Relaxed structures: P4/nmm PrOI(001) on I-42d CuGaSe2(110)

8 cells of PrOI(001) on 3 of CuGaSe2(110), with [010] along [1-10]; the film is strained by +0.9% and −3.6% in the plane and +3.3% along its normal. The learned potential PET-MAD placed the film on the substrate, for up to three pairs of terminations. DFT then relaxed up to 6 Å on each side of the interface, with the rest of the substrate held and the rest of the film rigid, and the same atoms of each slab alone.

The interface (36 Cu, 36 Ga, 32 I, 32 O, 32 Pr and 72 Se atoms), relaxed in r2SCAN+rVV10:
240
Lattice="4.6083 6.4309 0 -15.7654 6.4309 0 0 0 56" pbc="T T F"
Se -3.401 2.473 7.327
Se -12.375 8.904 7.327
Se -5.584 8.904 7.327
Se -7.937 5.7 7.668
Se -1.146 5.7 7.668
Se -10.12 12.131 7.668
Ga -12.689 6.819 8.247
Ga -5.898 6.819 8.247
Ga 0.893 6.818 8.247
Cu -8.285 3.41 8.272
Cu -1.493 3.41 8.272
Cu -10.468 9.84 8.272
Cu -4.291 3.028 9.468
Cu -13.265 9.459 9.468
Cu -6.474 9.459 9.468
Se 0.098 2.422 9.681
Se -11.276 5.522 9.677
Se -4.485 5.522 9.677
Se 2.306 5.522 9.677
Ga -9.042 6.434 9.666
Ga -2.25 6.434 9.666
Ga 4.541 6.434 9.666
Se -8.877 8.853 9.681
Se -2.086 8.853 9.681
Se -3.354 2.401 11.612
Ga -7.858 3.226 11.636
Ga -1.067 3.226 11.636
Cu -12.377 6.423 11.622
Cu -5.586 6.423 11.622
Cu 1.205 6.423 11.622
Se -12.328 8.832 11.612
Se -5.537 8.832 11.612
Ga -10.041 9.657 11.636
Se -7.863 5.647 11.656
Se -1.071 5.647 11.656
Se -10.045 12.078 11.656
Cu 0 0 13.615
Se 0.021 2.399 13.63
Ga -4.487 3.215 13.615
Ga 2.304 3.215 13.615
Se -11.239 5.639 13.6
Se -4.448 5.639 13.6
Se 2.343 5.639 13.6
Cu -8.974 6.431 13.615
Cu -2.183 6.431 13.615
Se -8.953 8.83 13.63
Se -2.161 8.83 13.63
Ga -6.67 9.646 13.615
Se -3.356 2.424 15.608
Cu -7.883 3.215 15.593
Cu -1.091 3.215 15.593
Se -7.861 5.615 15.578
Se -1.07 5.615 15.578
Ga -12.37 6.431 15.593
Ga -5.579 6.431 15.593
Ga 1.213 6.431 15.593
Se -12.331 8.855 15.608
Se -5.539 8.855 15.608
Cu -10.066 9.646 15.593
Se -10.044 12.045 15.578
Ga 0 0 17.571
Se 0.039 2.424 17.556
Cu -4.487 3.215 17.571
Cu 2.304 3.215 17.571
Se -11.257 5.615 17.586
Se -4.466 5.615 17.586
Se 2.326 5.615 17.586
Ga -8.974 6.431 17.571
Ga -2.183 6.431 17.571
Se -8.935 8.855 17.556
Se -2.144 8.855 17.556
Cu -6.67 9.646 17.571
Se -3.374 2.399 19.534
Ga -7.883 3.215 19.549
Ga -1.091 3.215 19.549
Cu -12.37 6.431 19.549
Cu -5.579 6.431 19.549
Cu 1.213 6.431 19.549
Se -12.348 8.83 19.534
Se -5.557 8.83 19.534
Ga -10.066 9.646 19.549
Se -7.843 5.639 19.564
Se -1.052 5.639 19.564
Se -10.026 12.07 19.564
Cu 0 0 21.527
Se 0.021 2.399 21.542
Ga -4.487 3.215 21.527
Ga 2.304 3.215 21.527
Se -11.239 5.639 21.512
Se -4.448 5.639 21.512
Se 2.343 5.639 21.512
Cu -8.974 6.431 21.527
Cu -2.183 6.431 21.527
Se -8.953 8.83 21.542
Se -2.161 8.83 21.542
Ga -6.67 9.646 21.527
Se -3.356 2.424 23.52
Cu -7.883 3.215 23.505
Cu -1.091 3.215 23.505
Se -7.861 5.615 23.489
Se -1.07 5.615 23.489
Ga -12.37 6.431 23.505
Ga -5.579 6.431 23.505
Ga 1.213 6.431 23.505
Se -12.331 8.855 23.52
Se -5.539 8.855 23.52
Cu -10.066 9.646 23.505
Se -10.044 12.045 23.489
Se 0.025 2.43 25.463
Cu -4.495 3.197 25.511
Cu 2.295 3.206 25.498
Se -11.243 5.611 25.507
Se -4.445 5.608 25.498
Se 2.346 5.612 25.508
Ga -15.743 6.439 25.479
Ga -8.966 6.446 25.471
Ga -2.16 6.443 25.482
Se -8.952 8.864 25.465
Se -2.164 8.866 25.463
Cu -6.685 9.639 25.487
Se -3.381 2.287 27.445
Se -7.82 5.649 27.447
Se -0.986 5.63 27.449
Se -12.341 8.711 27.412
Se -5.598 8.753 27.44
Ga -3.351 9.653 27.449
Se -9.949 12.055 27.43
Ga -1.136 3.201 27.468
Ga -10.105 9.632 27.476
Cu 1.381 6.241 27.648
Cu -12.198 6.251 27.649
Cu -5.465 6.284 27.579
Ga -4.808 3.598 28.842
Cu -0.336 0.17 28.889
Ga 2.035 3.553 28.866
Cu -9.358 6.618 28.933
Cu -2.564 6.633 28.859
Ga -6.97 10.015 28.945
Se -2.236 8.912 29.443
Se -0.008 2.447 29.458
Se -9.023 8.903 29.502
Se -4.523 5.724 29.677
Se 2.347 5.66 29.739
Se -11.311 5.715 29.782
I -8.628 6.142 32.718
I -12.039 8.579 32.687
I -6.331 9.341 32.709
I -9.738 11.794 32.706
I -1.945 1.36 32.771
I -5.275 3.717 32.808
I 0.347 4.56 32.793
I -2.964 6.961 32.798
Pr -11.495 5.754 34.638
Pr -9.19 8.969 34.642
Pr 0.909 1.732 34.654
Pr -8.126 3.341 34.661
Pr -2.454 4.144 34.673
Pr 3.214 4.949 34.651
Pr -5.823 6.556 34.66
Pr -0.15 7.358 34.674
O -0.769 2.934 35.843
O -9.815 4.55 35.825
O -4.143 5.353 35.841
O 1.537 6.151 35.84
O -13.169 6.956 35.826
O -7.509 7.766 35.828
O -1.839 8.569 35.846
O -10.867 10.171 35.826
O -0.239 0.122 35.892
O -3.607 2.536 35.912
O 2.067 3.337 35.891
O -6.978 4.952 35.898
O -1.304 5.752 35.914
O -10.341 7.36 35.876
O -4.676 8.168 35.895
O -8.035 10.576 35.876
Pr -1.926 1.331 37.073
Pr -5.291 3.743 37.073
Pr 0.378 4.547 37.073
Pr -8.657 6.154 37.073
Pr -2.987 6.958 37.073
Pr -12.022 8.566 37.073
Pr -6.352 9.37 37.073
Pr -9.718 11.781 37.073
I 0.911 1.729 38.978
I -8.124 3.337 38.978
I -2.455 4.141 38.978
I 3.215 4.945 38.978
I -11.49 5.749 38.978
I -5.82 6.553 38.978
I -0.151 7.356 38.978
I -9.185 8.964 38.978
I -1.925 1.328 42.299
I -5.291 3.74 42.299
I 0.379 4.544 42.299
I -8.656 6.151 42.299
I -2.987 6.955 42.299
I -12.021 8.563 42.299
I -6.352 9.367 42.299
I -9.717 11.778 42.299
Pr 0.909 1.731 44.204
Pr -8.126 3.339 44.204
Pr -2.457 4.143 44.204
Pr 3.213 4.947 44.204
Pr -11.492 5.751 44.204
Pr -5.822 6.554 44.204
Pr -0.153 7.358 44.204
Pr -9.188 8.966 44.204
O -0.771 2.934 45.426
O -9.806 4.542 45.426
O -4.137 5.346 45.426
O 1.533 6.15 45.426
O -13.171 6.954 45.426
O -7.502 7.757 45.426
O -1.832 8.561 45.426
O -10.867 10.169 45.426
O -0.243 0.121 45.464
O -3.608 2.533 45.464
O 2.061 3.337 45.464
O -6.974 4.944 45.464
O -1.304 5.748 45.464
O -10.339 7.356 45.464
O -4.669 8.16 45.464
O -8.035 10.571 45.464
Pr -1.927 1.328 46.678
Pr -5.292 3.739 46.678
Pr 0.377 4.543 46.678
Pr -8.657 6.151 46.678
Pr -2.988 6.955 46.678
Pr -12.023 8.562 46.678
Pr -6.353 9.366 46.678
Pr -9.719 11.778 46.678
I 0.91 1.728 48.63
I -8.125 3.335 48.63
I -2.455 4.139 48.63
I 3.214 4.943 48.63
I -11.49 5.747 48.63
I -5.821 6.551 48.63
I -0.151 7.355 48.63
I -9.186 8.962 48.63

The strained slab of P4/nmm PrOI(001) alone (32 I, 32 O and 32 Pr atoms), relaxed in r2SCAN+rVV10:
96
Lattice="4.6083 6.4309 0 -15.7654 6.4309 0 0 0 30.24" pbc="T T F"
I -1.928 1.331 7.224
I -5.294 3.743 7.224
I 0.376 4.546 7.224
I -8.659 6.154 7.224
I -2.989 6.958 7.224
I -12.024 8.566 7.224
I -6.355 9.37 7.224
I -9.72 11.781 7.224
Pr 0.906 1.733 9.139
Pr -8.129 3.341 9.139
Pr -2.459 4.145 9.139
Pr 3.21 4.949 9.139
Pr -11.494 5.753 9.139
Pr -5.824 6.556 9.139
Pr -0.155 7.36 9.139
Pr -9.19 8.968 9.139
O -0.776 2.939 10.316
O -9.811 4.547 10.316
O -4.142 5.351 10.316
O 1.528 6.154 10.316
O -13.177 6.958 10.316
O -7.507 7.762 10.316
O -1.837 8.566 10.316
O -10.872 10.174 10.316
O -0.246 0.126 10.377
O -3.611 2.537 10.377
O 2.058 3.341 10.377
O -6.976 4.949 10.377
O -1.307 5.753 10.377
O -10.342 7.36 10.377
O -4.672 8.164 10.377
O -8.038 10.576 10.377
Pr -1.929 1.331 11.555
Pr -5.294 3.743 11.555
Pr 0.376 4.547 11.555
Pr -8.659 6.155 11.555
Pr -2.99 6.958 11.555
Pr -12.024 8.566 11.555
Pr -6.355 9.37 11.555
Pr -9.72 11.782 11.555
I 0.908 1.73 13.46
I -8.127 3.337 13.46
I -2.457 4.141 13.46
I 3.212 4.945 13.46
I -11.492 5.749 13.46
I -5.823 6.553 13.46
I -0.153 7.357 13.46
I -9.188 8.964 13.46
I -1.928 1.328 16.781
I -5.293 3.74 16.781
I 0.376 4.544 16.781
I -8.659 6.152 16.781
I -2.989 6.955 16.781
I -12.024 8.563 16.781
I -6.354 9.367 16.781
I -9.72 11.779 16.781
Pr 0.906 1.732 18.686
Pr -8.129 3.339 18.686
Pr -2.459 4.143 18.686
Pr 3.21 4.947 18.686
Pr -11.494 5.751 18.686
Pr -5.825 6.555 18.686
Pr -0.155 7.358 18.686
Pr -9.19 8.966 18.686
O -0.245 0.122 19.945
O -3.611 2.533 19.945
O -0.774 2.934 19.908
O 2.059 3.337 19.945
O -9.809 4.542 19.908
O -6.976 4.945 19.945
O -4.139 5.346 19.908
O -1.306 5.749 19.945
O 1.53 6.15 19.908
O -13.174 6.954 19.908
O -10.341 7.356 19.945
O -7.504 7.758 19.908
O -4.672 8.16 19.945
O -1.835 8.562 19.908
O -10.87 10.169 19.908
O -8.037 10.572 19.945
Pr -1.929 1.328 21.159
Pr -5.295 3.739 21.159
Pr 0.375 4.543 21.159
Pr -8.66 6.151 21.159
Pr -2.99 6.955 21.159
Pr -12.025 8.562 21.159
Pr -6.356 9.366 21.159
Pr -9.721 11.778 21.159
I 0.908 1.728 23.112
I -8.127 3.336 23.112
I -2.458 4.139 23.112
I 3.212 4.943 23.112
I -11.492 5.747 23.112
I -5.823 6.551 23.112
I -0.153 7.355 23.112
I -9.188 8.962 23.112
